Relaxed structures: amorphous SiO2/HfO2 with an oxide layer of 75% Sc and 25% Na

Each slab has the added oxide between SiO2 below and HfO2 above. Learned potentials melted, quenched and relaxed it. DFT then relaxed only its middle, for up to 12 steps.

A slab (Hf24Na2O106Sc6Si24), relaxed in r2SCAN:
162
Lattice="10.5 0 0 0 10.5 0 0 0 29" pbc="T T F"
O 2.996 5.014 5.258
O 5.246 6.572 5.598
O 5.366 3.873 5.658
Si 4.455 5.193 5.96
O 0.257 4.085 6.222
O 7.318 8.254 6.193
Si 1.819 4.564 6.325
O 7.016 1.911 6.397
O 10.146 8.079 6.547
Si 5.887 7.631 6.683
O 3.101 0.407 6.779
O 2.465 3.141 6.846
Si 5.922 2.995 6.918
O 4.772 8.794 6.936
O 1.563 6.036 6.988
Si 8.675 8.676 7.031
O 8.685 10.321 7.079
Si 8.118 1.306 7.431
Si 0.922 7.451 7.427
O 2.119 8.527 7.365
Si 3.167 1.871 7.526
O 9.255 2.443 7.542
Si 3.418 9.474 7.512
O 4.248 5.209 7.618
O 4.739 2.2 7.675
Si 10.026 3.853 7.675
O 6.521 4.073 8.009
O 9.201 5.213 8.076
O 6.17 6.789 8.056
Si 5.619 5.339 8.528
O 8.483 7.932 8.456
O 7.323 1.287 8.846
O 0.644 3.569 8.829
O 0.328 7.123 8.921
O 2.486 1.594 8.982
Si 9.276 6.598 8.975
O 3.622 9.763 9.114
O 3.032 4.178 9.839
Si 1.857 3.198 9.855
Si 2.602 0.181 9.998
O 1.048 10.236 10.048
O 5.563 5.401 10.098
Na 2.829 6.313 10.2
Si 7.499 0.808 10.382
O 8.768 6.242 10.444
O 9.011 0.205 10.489
O 6.438 10.209 10.861
Si 10.37 10.221 11.204
O 7.188 2.139 11.252
O 1.332 2.648 11.275
O 3.17 0.515 11.402
Si 5.528 5.221 11.714
O 10.361 8.707 11.749
O 7.322 8.048 11.799
O 1.348 6.4 11.893
Si 8.123 6.704 11.876
O 5.306 3.687 12.133
O 4.377 6.19 12.208
O 7.07 5.523 12.251
Si 6.526 9.376 12.292
O 0.146 0.729 12.43
Na 8.77 3.94 12.549
Si 6.27 2.484 12.584
Si 0.328 7.407 12.608
Si 1.063 2.03 12.781
O 5.034 9.105 12.8
O 9.381 6.657 12.916
Sc 3.841 0.104 13.216
O 5.353 1.359 13.334
Sc 2.794 6.039 13.346
O 7.464 10.135 13.37
O 0.142 3.192 13.508
O 7.38 2.675 13.713
O 2.182 1.492 13.812
O 1.215 7.841 13.921
O 2.921 4.263 14.037
Sc 6.953 0.952 14.72
Si 10.442 3.835 15.014
O 8.855 4.184 15.134
O 3.352 9.906 15.126
O 0.771 5.174 15.348
O 3.206 6.525 15.368
Hf 2.212 8.37 15.579
Sc 2.272 1.084 15.873
Hf 2.706 4.583 15.915
O 0.519 2.689 16.037
O 0.965 9.869 16.096
O 6.232 10.407 16.223
O 3.557 2.718 16.305
Si 7.76 4.197 16.346
O 6.776 2.891 16.396
O 6.834 5.522 16.52
O 1.963 7.756 17.547
O 8.899 4.168 17.631
Hf 5.149 2.688 17.726
O 4.041 4.734 17.688
O 4.042 0.803 17.799
O 9.449 0.992 17.873
O 1.492 1.16 17.861
O 1.375 4.506 17.858
O 4.743 7.98 17.892
O 9.781 7.985 17.879
Hf 5.554 9.938 17.945
Hf 5.57 6.078 18.039
Sc 0.345 9.827 17.971
Hf 0.2 2.699 18.148
Sc 0.543 6.383 18.176
O 6.417 1.325 18.698
O 6.31 4.142 18.811
O 7.252 9.444 18.939
O 7.163 6.508 19.187
Hf 3.115 7.997 19.326
Hf 8.207 0.818 19.374
Hf 2.829 0.959 19.422
Hf 2.804 4.487 19.431
Hf 8.535 7.987 19.394
O 1.832 9.636 19.411
Hf 8.097 4.615 19.454
O 1.579 2.778 19.712
O 4.149 2.757 19.672
O 1.848 6.329 19.666
O 9.237 2.769 19.795
O 9.603 6.111 19.801
O 4.369 6.18 19.841
O 4.328 9.744 19.878
O 9.575 9.761 19.905
O 3.125 0.988 21.517
O 8.376 0.988 21.507
O 3.126 4.466 21.516
O 8.377 4.465 21.508
O 3.138 7.976 21.512
O 8.389 7.976 21.503
O 0.406 0.979 21.713
O 5.654 0.978 21.712
O 0.406 4.472 21.714
O 5.655 4.472 21.712
O 0.417 7.975 21.703
O 5.665 7.976 21.7
Hf 4.538 2.726 22.003
Hf 9.789 2.724 21.997
Hf 4.55 6.224 21.994
Hf 9.802 6.223 21.99
Hf 4.549 9.726 21.996
Hf 9.802 9.725 21.988
Hf 1.88 0.976 23.104
Hf 7.133 0.977 23.095
Hf 1.881 4.471 23.103
Hf 7.133 4.471 23.096
Hf 1.887 7.974 23.097
Hf 7.139 7.975 23.088
O 0.732 2.724 23.526
O 3.176 2.727 23.485
O 5.984 2.726 23.525
O 8.426 2.726 23.476
O 0.743 6.228 23.521
O 3.184 6.224 23.467
O 5.994 6.229 23.517
O 8.434 6.224 23.458
O 0.742 9.722 23.519
O 3.183 9.727 23.468
O 5.995 9.723 23.518
O 8.434 9.728 23.457

A slab (Hf24Na2O106Sc6Si24), relaxed in r2SCAN:
162
Lattice="10.5 0 0 0 10.5 0 0 0 29" pbc="T T F"
O 10.183 8.895 5.385
O 0.717 1.18 5.608
O 10.373 3.712 5.734
O 9.416 6.224 5.656
O 7.665 4.291 6.005
O 4.187 0.811 6.103
O 5.076 3.48 6.148
Si 0.645 10.102 6.08
Si 9.2 7.764 6.151
O 7.568 8.087 6.204
O 2.205 9.547 6.236
O 2.51 2.918 6.285
Si 9.216 4.729 6.309
Si 0.905 2.618 6.41
O 4.89 8.663 6.558
Si 3.995 2.358 6.677
O 5.842 6.102 6.715
Si 6.223 4.49 6.753
Si 3.746 9.859 6.776
Si 6.169 7.696 7.013
O 10.27 10.38 7.413
O 9.73 7.758 7.686
O 9.373 4.705 7.94
O 0.59 2.769 8.03
O 4.166 2.169 8.297
O 6.368 3.982 8.281
Si 9.988 9.17 8.427
O 3.679 10.112 8.396
O 6.127 0.39 8.578
O 6.428 7.874 8.637
Si 10.389 3.931 8.952
O 0.977 9.071 9.047
Si 4.596 0.791 9.059
O 8.571 9.499 9.104
O 1.241 4.753 9.348
O 8.187 1.682 9.4
O 4.094 4.305 9.423
Si 7.492 0.235 9.457
Si 5.695 4.416 9.676
Si 2.633 4.386 10.106
O 5.798 5.907 10.222
Si 6.479 7.345 10.199
O 9.472 3.587 10.291
O 4.439 1.108 10.63
Si 8.096 2.74 10.639
Si 1.338 9.46 10.607
O 6.649 3.53 10.687
O 7.995 7.24 10.717
O 2.42 2.928 10.786
O 2.039 0.383 10.945
O 7.337 10.358 11.002
O 2.814 5.631 11.111
O 2.152 8.254 11.294
O 5.67 8.315 11.26
Si 3.05 1.566 11.39
Sc 8.646 8.901 11.419
O 10.47 9.597 11.444
O 8.021 2.008 12.11
Si 2.64 5.332 12.669
Si 5.427 8.908 12.786
O 1.192 4.708 12.945
Si 2.538 8.308 12.872
O 3.844 9.229 12.93
Si 7.524 0.648 12.988
O 3.246 1.785 12.979
O 3.85 4.354 13.105
O 6.04 10.419 13.063
O 8.629 9.935 13.175
O 2.793 6.779 13.436
Sc 0.076 10.318 13.726
O 10.359 1.813 13.938
Na 6.785 3.639 13.885
O 5.898 7.885 13.915
O 1.396 8.796 13.88
Si 3.638 3.027 14.065
O 7.553 1.308 14.511
Hf 0.435 3.667 14.456
O 4.954 2.78 14.877
O 8.808 3.825 14.927
O 2.354 3.305 15.03
Na 5.415 0.697 15.175
O 10.414 5.665 15.314
O 7.42 5.993 15.408
Sc 5.484 6.889 15.612
Sc 2.148 6.988 15.61
Si 8.833 5.303 15.7
O 3.63 8.381 15.729
O 10.226 10.298 15.658
Hf 9.072 1.613 15.782
O 3.724 5.741 15.769
O 0.144 2.843 16.394
O 1.552 8.112 17.227
O 8.112 2.621 17.291
O 5.628 8.06 17.31
O 5.265 0.1 17.437
Hf 3.673 4.498 17.416
O 8.94 5.206 17.413
O 1.778 5.584 17.416
O 8.834 8.16 17.421
Hf 3.584 9.338 17.427
O 1.907 0.109 17.514
O 8.714 0.259 17.477
O 5.519 5.506 17.478
Hf 10.466 9.453 17.609
O 4.997 3.019 17.924
Hf 0.365 4.129 17.894
Sc 7.141 9.312 17.879
Sc 6.889 4.04 18.038
O 2.241 3.157 18.201
Hf 1.703 1.411 19.019
Hf 5.387 1.409 19.02
Hf 8.649 1.593 19.047
Hf 5.428 6.842 19.006
Hf 8.845 6.825 18.986
Hf 1.775 6.919 19.002
O 3.573 8.038 18.977
O 10.401 2.676 19.167
O 0.064 7.999 19.246
O 3.614 5.474 19.328
O 0.015 0.165 19.379
O 7.14 7.964 19.36
O 7.046 0.166 19.469
O 3.558 0.54 19.491
O 7.01 2.7 19.528
O 0.099 5.478 19.478
O 7.128 5.477 19.486
O 1.813 1.375 21.138
O 5.312 1.373 21.138
O 8.819 1.377 21.14
O 1.812 6.625 21.136
O 5.316 6.621 21.134
O 8.823 6.627 21.137
O 1.81 4.097 21.335
O 5.312 4.095 21.331
O 8.813 4.098 21.331
O 1.814 9.348 21.337
O 5.313 9.345 21.332
O 8.815 9.348 21.336
Hf 0.062 5.214 21.62
Hf 3.561 5.21 21.616
Hf 7.062 5.21 21.619
Hf 0.064 10.463 21.624
Hf 3.563 10.461 21.623
Hf 7.063 10.46 21.623
Hf 1.809 2.625 22.723
Hf 5.31 2.623 22.723
Hf 8.813 2.627 22.723
Hf 1.814 7.873 22.723
Hf 5.313 7.871 22.721
Hf 8.816 7.876 22.725
O 0.063 1.333 23.096
O 3.561 1.328 23.096
O 7.059 1.328 23.094
O 0.059 3.775 23.15
O 3.561 3.769 23.144
O 7.061 3.771 23.146
O 0.063 6.581 23.097
O 3.564 6.576 23.09
O 7.064 6.578 23.09
O 3.565 9.018 23.148
O 7.061 9.02 23.149
O 0.065 9.023 23.153

A slab (Hf24Na2O106Sc6Si24), relaxed in r2SCAN:
162
Lattice="10.5 0 0 0 10.5 0 0 0 28" pbc="T T F"
O 1.71 0.561 5.001
O 2.025 3.406 5.128
O 8.828 3.955 5.439
O 2.77 6.049 5.391
O 9.518 6.581 5.38
O 4.935 7.755 5.504
O 2.35 8.626 5.508
O 10.242 9.147 5.474
Si 1.447 2 5.722
O 10.325 1.927 5.844
Si 1.227 9.735 5.844
O 7.623 1.511 5.949
Si 3.375 7.465 5.959
Si 2.111 4.739 6.104
O 7.717 8.217 6.055
Si 8.882 2.516 6.216
Si 9.522 5.212 6.223
Si 9.323 7.994 6.163
Si 6.15 8.318 6.475
O 0.576 4.932 6.603
O 5.924 9.937 6.567
Si 6.875 0.625 7.115
O 2.175 1.933 7.179
O 3.033 4.495 7.4
O 1.116 10.161 7.434
O 8.635 5.38 7.591
O 3.365 7.484 7.584
O 9.944 7.774 7.669
O 8.842 2.826 7.814
O 5.944 7.46 7.855
O 8.086 10.448 7.96
O 5.98 1.523 8.108
Si 1.67 0.915 8.331
Si 8.258 4.146 8.566
Si 4.543 7.228 8.674
O 6.67 3.954 8.789
Si 3.309 4.442 8.977
O 2.956 0.36 9.152
Si 5.77 2.683 9.195
O 4.256 3.167 9.245
Si 10.497 8.05 9.202
O 4.141 5.786 9.346
O 0.778 1.766 9.354
O 1.506 8.199 9.492
Si 8.407 10.372 9.559
O 9.549 9.32 9.774
O 1.968 4.132 9.897
O 4.941 8.093 10.029
O 8.727 4.589 10.052
O 8.66 1.351 10.198
O 9.971 6.837 10.206
O 7.372 7.033 10.281
Si 1.441 2.712 10.519
O 6.972 9.876 10.48
O 6.152 2.033 10.639
Si 8.662 6.094 10.71
Si 3.063 0.417 10.756
Si 6.346 8.15 10.853
O 4.566 0.061 11.236
O 2.728 1.989 11.193
Si 6.05 0.613 11.402
Si 9.219 1.862 11.647
O 0.202 2.683 11.581
O 2.048 10.094 11.64
Na 1.583 7.879 11.712
O 8.567 5.878 12.311
O 9.447 0.42 12.387
O 6.302 8.165 12.426
O 8.542 2.829 12.697
O 6.538 0.689 12.907
Sc 2.243 0.169 13.52
O 10.479 7.284 13.46
Si 9.468 6.063 13.677
Na 7.081 4.094 13.923
Si 9.402 10.427 13.936
Sc 10.32 2.834 13.966
O 2.674 8.732 13.961
O 1.668 2.159 14.145
O 10.245 4.724 14.09
O 0.443 9.996 14.176
Sc 6.88 7.891 14.343
O 3.961 0.79 14.374
O 8.368 9.339 14.486
Hf 5.877 0.874 14.801
O 5.4 2.837 14.829
O 8.339 6.332 14.849
O 5.281 6.597 14.821
O 9.162 1.263 14.869
Sc 3.424 2.716 15.046
Sc 0.803 8.156 15.003
O 5.635 9.268 15.226
Hf 3.914 8.037 15.307
O 2.206 6.756 15.424
O 3.372 4.363 16.446
O 7.184 4.322 16.514
Sc 5.351 5.402 16.536
O 7.048 1.37 16.627
O 2.999 9.413 16.643
O 10.401 7.179 16.712
O 0.122 9.81 16.748
O 3.251 1.769 16.814
Hf 8.958 0.702 16.919
O 0.154 1.892 16.919
O 0.045 4.672 16.88
Hf 8.669 5.683 17.048
Hf 1.818 5.698 17.073
O 6.872 6.893 17.095
Hf 1.731 0.499 17.313
O 3.955 6.899 17.28
O 8.564 9.535 18.071
Hf 6.917 2.959 18.175
Hf 3.606 3.088 18.331
O 5.291 4.301 18.305
Hf 10.447 8.396 18.304
Hf 0.039 3.268 18.401
Hf 7.06 8.332 18.403
Hf 3.356 8.451 18.404
O 8.669 4.246 18.535
O 1.88 4.253 18.613
O 5.249 8.985 18.617
O 8.749 1.721 18.7
O 1.679 7.021 18.71
O 8.802 7.009 18.808
O 1.642 9.592 18.799
O 1.757 1.742 18.898
O 5.255 1.833 18.855
O 3.486 2.848 20.473
O 6.986 2.856 20.479
O 10.48 2.852 20.467
O 3.495 8.097 20.469
O 7.001 8.104 20.473
O 10.485 8.098 20.464
O 3.493 0.321 20.661
O 6.991 0.325 20.668
O 10.488 0.325 20.658
O 3.491 5.569 20.669
O 6.99 5.576 20.676
O 10.49 5.57 20.665
Hf 1.739 1.437 20.947
Hf 5.241 1.44 20.959
Hf 8.739 1.444 20.953
Hf 1.74 6.683 20.951
Hf 5.241 6.688 20.958
Hf 8.743 6.691 20.955
Hf 10.491 9.352 22.047
Hf 3.487 4.098 22.061
Hf 6.988 4.105 22.065
Hf 10.487 4.099 22.057
Hf 3.493 9.351 22.051
Hf 6.996 9.353 22.057
O 1.732 2.803 22.422
O 5.234 2.806 22.435
O 8.739 2.81 22.431
O 1.741 8.055 22.417
O 5.246 8.056 22.428
O 8.751 8.059 22.43
O 8.744 0.003 22.479
O 1.738 5.246 22.485
O 5.235 5.249 22.489
O 8.74 5.254 22.486
O 1.742 10.497 22.472
O 5.241 10.497 22.481

A slab (Hf24Na2O106Sc6Si24), relaxed in r2SCAN:
162
Lattice="10.5 0 0 0 10.5 0 0 0 29" pbc="T T F"
O 8.546 9.016 5.479
O 9.991 1.163 5.676
O 8.214 6.169 5.708
O 1.482 3.083 6.104
O 9.409 3.753 6.121
Si 7.879 7.685 6.242
Si 9.007 10.452 6.23
O 6.736 4.058 6.304
O 7.59 0.715 6.447
O 2.165 5.665 6.388
O 6.249 7.796 6.397
Si 10.462 2.546 6.465
Si 8.198 4.75 6.551
O 4.088 3.887 6.725
O 3.49 7.952 6.691
Si 2.477 4.132 6.872
O 5.176 10.099 6.913
Si 4.969 8.501 7.135
Si 2.273 7.023 7.286
O 0.841 7.789 7.335
Si 5.566 3.624 7.353
Si 6.334 0.602 7.465
O 9.816 9.944 7.555
O 5.664 2.043 7.665
O 8.616 7.689 7.68
O 10.492 2.224 8.047
Si 10.016 8.405 8.056
O 8.33 4.993 8.168
O 2.137 4.033 8.457
O 4.992 8.235 8.724
O 6.987 0.029 8.83
O 5.89 4.426 8.752
O 2.608 6.528 8.811
Si 7.31 4.896 9.432
Si 0.214 1.645 9.5
O 1.633 0.909 9.589
Si 2.192 5.163 9.599
O 10.094 8.284 9.676
O 9.491 0.674 9.757
Si 7.977 0.308 10.095
Si 4.335 8.513 10.192
O 0.692 5.278 10.285
O 2.881 9.282 10.283
O 8.487 4.219 10.409
O 6.797 6.094 10.413
O 3.416 4.694 10.509
O 0.199 2.78 10.635
O 7.342 1.636 10.737
Si 2.487 0.304 10.8
O 3.977 0.949 10.931
Si 10.069 4.235 10.867
O 4.054 7.174 11.048
O 5.412 9.401 11.062
O 8.252 9.574 11.108
Si 9.503 8.488 11.195
O 5.629 3.399 11.555
Si 4.103 3.984 11.781
O 8.651 7.235 11.826
Si 7.213 6.522 11.939
Si 4.835 0.086 12.02
Si 6.669 2.267 12.039
O 1.711 0.428 12.249
O 0.202 8.688 12.236
O 3.115 2.865 12.276
O 9.947 4.4 12.482
Si 4.419 6.807 12.577
O 5.991 7.282 12.711
O 5.94 1.014 12.778
O 4.368 5.206 12.834
O 7.46 5.291 12.956
O 7.822 2.754 13.086
O 3.925 10.05 13.23
Si 8.563 4.205 13.346
Sc 1.718 9.214 13.414
O 3.317 7.473 13.581
Sc 2.17 2.16 13.775
O 2.178 4.073 14.314
O 9.057 4.241 14.846
O 3.826 2.039 14.899
Na 8.666 8.556 15.02
O 0.438 9.482 15.019
Sc 4.521 0.146 15.138
Na 8.914 1.795 15.301
Sc 0.526 4.425 15.279
O 6.278 9.721 15.425
O 0.704 2.328 15.523
Sc 3.77 3.985 15.507
O 2.957 9.319 15.488
O 4.709 5.822 15.614
Hf 3.374 7.28 15.643
O 1.556 6.227 15.772
Hf 1.232 9.51 16.831
O 4.9 7.921 17.077
O 5.07 0.75 17.214
O 2.486 3.921 17.177
O 5.037 3.897 17.192
O 7.507 7.642 17.182
O 2.384 0.73 17.28
O 7.658 0.887 17.266
O 10.475 4.444 17.286
Sc 6.086 5.86 17.301
O 7.518 4.102 17.366
Hf 6.355 9.431 17.358
Hf 1.082 2.328 17.535
O 2.401 7.771 17.47
O 10.418 0.358 17.648
O 10.363 8.01 17.633
Hf 6.285 2.423 17.793
Hf 0.983 6.222 17.806
Hf 8.899 0.817 18.844
Hf 3.695 4.128 18.83
Hf 8.922 4.27 18.783
O 4.758 5.938 18.797
Hf 8.711 7.562 18.813
Hf 3.691 0.652 18.852
O 10.044 2.53 18.88
Hf 3.835 7.845 18.907
O 5.031 9.493 19.056
O 4.871 2.41 19.224
O 9.994 5.992 19.161
O 7.88 9.462 19.171
O 2.321 2.422 19.293
O 2.288 5.842 19.29
O 7.5 5.949 19.27
O 2.439 9.476 19.335
O 7.587 2.437 19.363
O 3.507 0.688 20.965
O 8.759 0.69 20.973
O 3.505 4.192 20.966
O 8.756 4.193 20.973
O 3.507 7.691 20.965
O 8.758 7.689 20.972
O 0.979 0.695 21.164
O 6.231 0.697 21.164
O 0.977 4.195 21.162
O 6.23 4.197 21.165
O 0.98 7.694 21.163
O 6.232 7.696 21.166
Hf 2.093 2.446 21.449
Hf 2.094 5.945 21.45
Hf 2.095 9.445 21.45
Hf 7.345 2.446 21.456
Hf 7.346 5.946 21.458
Hf 7.347 9.446 21.457
Hf 4.758 0.694 22.55
Hf 10.011 0.695 22.557
Hf 4.758 4.195 22.55
Hf 10.011 4.194 22.556
Hf 4.758 7.695 22.551
Hf 10.01 7.694 22.555
O 3.463 2.443 22.92
O 8.715 2.446 22.929
O 3.465 5.946 22.921
O 8.716 5.947 22.932
O 3.465 9.443 22.923
O 8.717 9.442 22.93
O 0.656 2.446 22.977
O 5.904 2.445 22.978
O 0.658 5.944 22.976
O 5.905 5.945 22.979
O 0.657 9.446 22.976
O 5.905 9.447 22.977

A slab (Hf24Na2O106Sc6Si24), relaxed in r2SCAN:
162
Lattice="10.5 0 0 0 10.5 0 0 0 29" pbc="T T F"
O 1.194 2.421 5.399
O 9.444 0.815 5.758
O 3.773 2.955 5.824
O 1.853 4.984 5.781
O 1.628 7.661 5.876
O 5.391 8.342 6.032
Si 2.246 3.444 6.116
O 3.962 6.274 6.103
O 7.312 9.922 6.057
O 5.031 0.62 6.173
Si 0.433 1.247 6.22
O 1.341 10.381 6.177
O 9.752 8.802 6.347
Si 2.404 6.354 6.471
O 6.418 5.698 6.604
Si 0.856 8.887 6.615
Si 5.823 9.786 6.646
Si 8.786 10.09 6.61
Si 4.861 2.137 6.731
O 6.269 3.005 6.743
Si 5.295 6.881 6.746
Si 6.443 4.4 7.596
O 0.125 1.775 7.724
O 2.088 3.343 7.715
O 2.34 6.485 8.101
O 1.108 8.76 8.212
O 8.699 10.322 8.225
O 4.353 1.982 8.282
O 5.27 7.155 8.348
O 5.719 9.681 8.275
O 5.158 4.375 8.591
O 7.704 4.504 8.627
Si 0.986 2.712 8.704
Si 1.553 7.498 9.114
O 7.543 8.154 9.153
Si 5.941 8.342 9.204
O 0.121 3.906 9.351
Si 4.702 3.088 9.49
Si 8.561 9.359 9.511
Si 8.999 4.295 9.624
O 1.427 1.681 9.86
O 0.711 6.57 10.1
O 2.579 8.347 10.122
O 9.809 8.516 10.07
O 8.89 5.772 10.277
O 3.439 3.495 10.407
O 5.895 2.688 10.556
O 8.47 3.167 10.632
O 5.573 8.144 10.749
O 8.062 10.255 10.734
Si 9.806 7.026 10.77
Si 1.089 1.395 11.411
Si 7.17 2.86 11.577
Si 2.443 9.043 11.571
O 10.03 1.281 11.797
O 1.614 10.401 11.757
Si 2.863 3.799 11.915
O 2.087 5.249 11.898
Na 7.262 5.969 11.967
Si 8.69 0.378 12.098
O 1.806 2.579 12.238
O 3.894 9.417 12.205
O 9.315 7.169 12.265
Si 4.984 8.21 12.268
O 7.554 1.502 12.401
O 1.707 7.933 12.539
O 4.063 6.87 12.553
O 7.2 3.917 12.793
Si 2.469 6.509 12.865
O 3.966 3.896 13.054
O 6.153 8.371 13.349
O 8.991 9.851 13.276
Sc 8.699 7.963 13.981
Na 0.687 9.745 14.167
Sc 8.556 3.017 14.322
O 2.179 6.066 14.395
O 8.755 5.528 14.515
O 0 2.778 14.714
Sc 3.909 4.834 14.799
O 7.49 1.49 14.993
O 5.27 6.351 15.005
O 10.301 7.795 15.063
O 5.566 3.766 15.356
Sc 5.555 8.385 15.425
O 4.749 0.07 15.53
O 1.779 0.841 15.497
Hf 6.961 5.398 15.545
Sc 0 5.993 15.538
Si 1.253 2.383 15.623
O 2.478 3.496 15.592
Hf 5.783 1.803 15.686
O 7.504 7.508 15.676
O 8.128 3.743 16.201
O 3.729 8.358 16.343
Hf 3.107 10.399 16.753
O 0.912 2.604 17.246
O 3.9 5.435 17.325
O 1.387 5.587 17.305
O 3.601 1.934 17.416
O 6.28 8.864 17.357
O 6.722 5.609 17.547
O 9.428 6.214 17.497
O 1.689 9.05 17.498
O 6.238 2.042 17.602
Hf 2.713 3.789 17.718
Hf 2.71 7.242 17.662
Hf 7.865 7.58 17.747
Hf 7.883 3.23 18.084
O 8.924 1.58 18.344
O 9.108 8.839 18.46
O 3.974 10.388 18.666
Hf 0.136 5.548 18.964
Hf 5.285 5.479 18.99
Sc 0.389 9.158 19.047
Hf 4.935 1.769 19.077
Hf 0.098 2.153 19.071
O 4.124 7.338 19.064
Hf 5.402 9.06 19.11
O 4.14 3.73 19.189
O 9.418 3.968 19.172
O 1.449 3.902 19.435
O 1.273 7.258 19.436
O 1.136 0.482 19.52
O 6.709 7.319 19.511
O 6.336 0.321 19.619
O 6.617 3.878 19.558
O 0.126 2.101 21.183
O 5.376 2.099 21.185
O 0.125 5.603 21.182
O 5.375 5.602 21.184
O 0.125 9.103 21.182
O 5.375 9.1 21.182
O 2.654 2.094 21.38
O 7.903 2.095 21.38
O 2.653 5.592 21.379
O 7.904 5.593 21.381
O 2.653 9.094 21.379
O 7.903 9.094 21.378
Hf 1.54 0.344 21.668
Hf 6.79 0.343 21.667
Hf 1.541 3.844 21.667
Hf 6.791 3.845 21.669
Hf 1.541 7.344 21.665
Hf 6.791 7.344 21.668
Hf 4.126 2.093 22.769
Hf 9.377 2.094 22.769
Hf 4.126 5.593 22.768
Hf 9.377 5.594 22.767
Hf 4.126 9.092 22.767
Hf 9.376 9.094 22.768
O 0.172 0.349 23.141
O 5.422 0.345 23.14
O 0.172 3.849 23.138
O 5.421 3.848 23.14
O 0.172 7.349 23.138
O 5.421 7.348 23.14
O 2.981 0.343 23.193
O 8.231 0.344 23.192
O 2.98 3.842 23.194
O 8.231 3.844 23.196
O 2.981 7.342 23.192
O 8.232 7.344 23.193

A slab (Hf24Na2O106Sc6Si24), relaxed in r2SCAN:
162
Lattice="10.5 0 0 0 10.5 0 0 0 29" pbc="T T F"
O 4.05 3.231 5.492
O 6.595 4.036 5.564
O 1.349 4.02 5.744
O 7.47 6.649 5.755
O 6.12 1.372 5.901
O 5.039 7.69 5.91
O 3.249 5.728 5.975
Si 5.555 2.891 6.077
O 6.96 9.418 6.112
Si 2.902 4.169 6.224
O 9.084 4.483 6.163
Si 7.578 5.099 6.329
Si 6.583 7.89 6.391
O 8.576 0.774 6.583
Si 0.034 3.964 6.729
Si 3.808 7.034 6.739
Si 7.029 0.372 6.838
O 2.605 8.134 6.848
O 0.008 2.388 7.117
O 0.534 10.145 7.081
Si 9.966 0.881 7.393
O 5.448 2.96 7.683
Si 1.488 8.949 7.734
O 2.979 3.756 7.816
O 0.316 5.029 7.92
O 6.995 5.216 7.864
O 6.71 7.757 8.016
O 4.504 6.445 8.113
O 0.514 7.755 8.29
O 6.599 0.377 8.462
Si 4.164 3.02 8.64
Si 6.077 6.374 8.582
O 2.411 9.719 8.82
O 9.461 0.794 8.923
Si 0.559 6.25 8.931
O 3.743 1.508 9.048
O 2.155 6.165 9.355
Si 2.581 0.611 9.61
O 1.257 1.527 9.678
Si 6.734 0.992 9.988
O 7.102 2.614 10.118
O 4.528 3.667 10.086
O 6.228 5.853 10.106
Si 10.33 0.994 10.29
O 10.259 6.138 10.346
Si 2.603 6.64 10.832
O 6.539 8.167 10.789
O 5.368 1.292 10.94
O 7.582 0.004 10.962
Si 5.72 2.94 11.001
O 0.172 10.049 10.978
O 2.783 0.047 11.147
O 4.139 6.87 11.09
O 1.846 8.043 11.122
Si 5.754 6.833 11.309
O 9.769 1.997 11.393
Si 1.542 9.518 11.637
O 1.902 5.502 11.813
Si 0.225 5.794 11.903
Si 6.902 9.32 11.867
O 9.989 4.434 12.328
O 5.547 3.602 12.43
O 5.411 9.596 12.499
O 1.455 2.705 12.728
Si 10.352 2.877 12.663
Sc 3.225 3.536 12.825
O 6.02 6.623 12.856
O 10.495 6.952 12.983
Sc 3.851 0.185 13.065
O 7.615 8.842 13.218
O 1.739 9.672 13.216
O 4.085 1.969 13.758
O 9.555 2.507 14.022
O 2.914 7.102 14.105
Hf 5.689 8.159 14.212
Sc 1.139 8.037 14.283
O 3.667 4.514 14.428
Na 8.659 6.924 14.432
O 4.211 9.521 14.623
Sc 5.602 3.271 14.704
Na 8.237 10.326 14.965
O 7.161 4.662 15.108
Si 3.511 5.996 15.113
O 9.935 8.736 15.39
O 7.021 2.027 15.497
O 5.061 6.412 15.46
Hf 8.744 3.528 15.567
O 10.007 5.142 15.634
O 6.733 8.685 15.731
O 1.722 8.713 16.231
O 2.482 5.902 16.379
Sc 3.549 9.488 16.423
O 5.16 3.476 16.801
Si 0.21 8.919 16.799
Sc 6.26 5.367 16.938
O 10.279 3.028 17.091
Hf 0.872 4.922 17.055
O 4.496 8.029 17.336
O 5.219 0.106 17.385
O 7.728 0.161 17.521
O 2.706 0.448 17.489
Hf 6.427 1.899 17.54
O 7.749 3.644 17.489
O 2.265 3.466 17.592
O 0.012 10.378 17.601
O 7.387 6.983 17.676
Hf 6.5 8.913 17.746
O 10.326 7.766 17.862
Hf 1.269 1.719 18.003
O 5.025 5.477 18.578
O 10.253 5.256 18.683
Hf 3.862 3.842 18.855
Hf 9.012 0.247 19.046
O 5.012 2.079 19.044
Hf 9.067 3.593 19.046
Hf 8.9 6.916 19.004
Hf 3.993 0.193 19.121
Hf 3.878 7.271 19.096
O 7.744 1.872 19.418
O 10.289 1.852 19.367
O 8.115 8.873 19.414
O 2.673 5.479 19.496
O 2.687 8.904 19.487
O 5.311 8.935 19.461
O 2.527 1.808 19.584
O 7.902 5.241 19.607
O 3.78 0.135 21.174
O 9.029 0.135 21.168
O 3.778 3.631 21.175
O 9.027 3.632 21.17
O 3.775 7.129 21.169
O 9.025 7.13 21.163
O 1.25 0.134 21.368
O 6.497 0.13 21.365
O 1.248 3.632 21.369
O 6.497 3.629 21.367
O 1.244 7.132 21.358
O 6.495 7.131 21.357
Hf 7.611 5.381 21.646
Hf 7.611 8.88 21.645
Hf 2.364 1.884 21.659
Hf 7.613 1.881 21.652
Hf 2.361 5.383 21.653
Hf 2.361 8.881 21.65
Hf 10.273 7.131 22.75
Hf 5.026 0.128 22.759
Hf 10.275 0.131 22.756
Hf 5.025 3.63 22.76
Hf 10.273 3.632 22.758
Hf 5.025 7.129 22.753
O 3.727 1.884 23.139
O 8.976 1.883 23.13
O 3.726 5.384 23.13
O 8.974 5.386 23.126
O 3.728 8.88 23.125
O 8.977 8.882 23.12
O 0.918 1.882 23.182
O 6.17 1.878 23.179
O 0.917 5.384 23.176
O 6.169 5.382 23.174
O 0.919 8.878 23.175
O 6.171 8.877 23.175
